Relaxed crystal structures

Ba2La2Mn4O11 (Cmmm), relaxed in r2SCAN:
{"group": "Cmmm", "cell": {"a": 8.168, "b": 15.43, "c": 3.868}, "sites": [["Ba", "4f", 0.25, 0.25, 0.5], ["La", "4h", 0.2337, 0, 0.5], ["Mn", "4i", 0, 0.125, 0], ["Mn", "4i", 0, 0.3803, 0], ["O", "2a", 0, 0, 0], ["O", "4i", 0, 0.2474, 0], ["O", "4j", 0, 0.1179, 0.5], ["O", "4j", 0, 0.4043, 0.5], ["O", "8p", 0.2683, 0.1079, 0]]}

Ba2Mn3ZnP4 (C222), relaxed in r2SCAN:
{"group": "C222", "cell": {"a": 5.706, "b": 13.126, "c": 5.705}, "sites": [["Ba", "4k", 0.25, 0.25, 0.7515], ["Zn", "2a", 0, 0, 0], ["Mn", "2b", 0, 0.5, 0], ["Mn", "2c", 0.5, 0, 0.5], ["Mn", "2d", 0, 0, 0.5], ["P", "8l", 0.2537, 0.1057, 0.2542]]}

Ba2Mn3ZnAs4 (C222), relaxed in r2SCAN:
{"group": "C222", "cell": {"a": 5.879, "b": 13.532, "c": 5.879}, "sites": [["Ba", "4k", 0.25, 0.25, 0.7521], ["Zn", "2a", 0, 0, 0], ["Mn", "2b", 0, 0.5, 0], ["Mn", "2c", 0.5, 0, 0.5], ["Mn", "2d", 0, 0, 0.5], ["As", "8l", 0.2516, 0.1101, 0.2521]]}
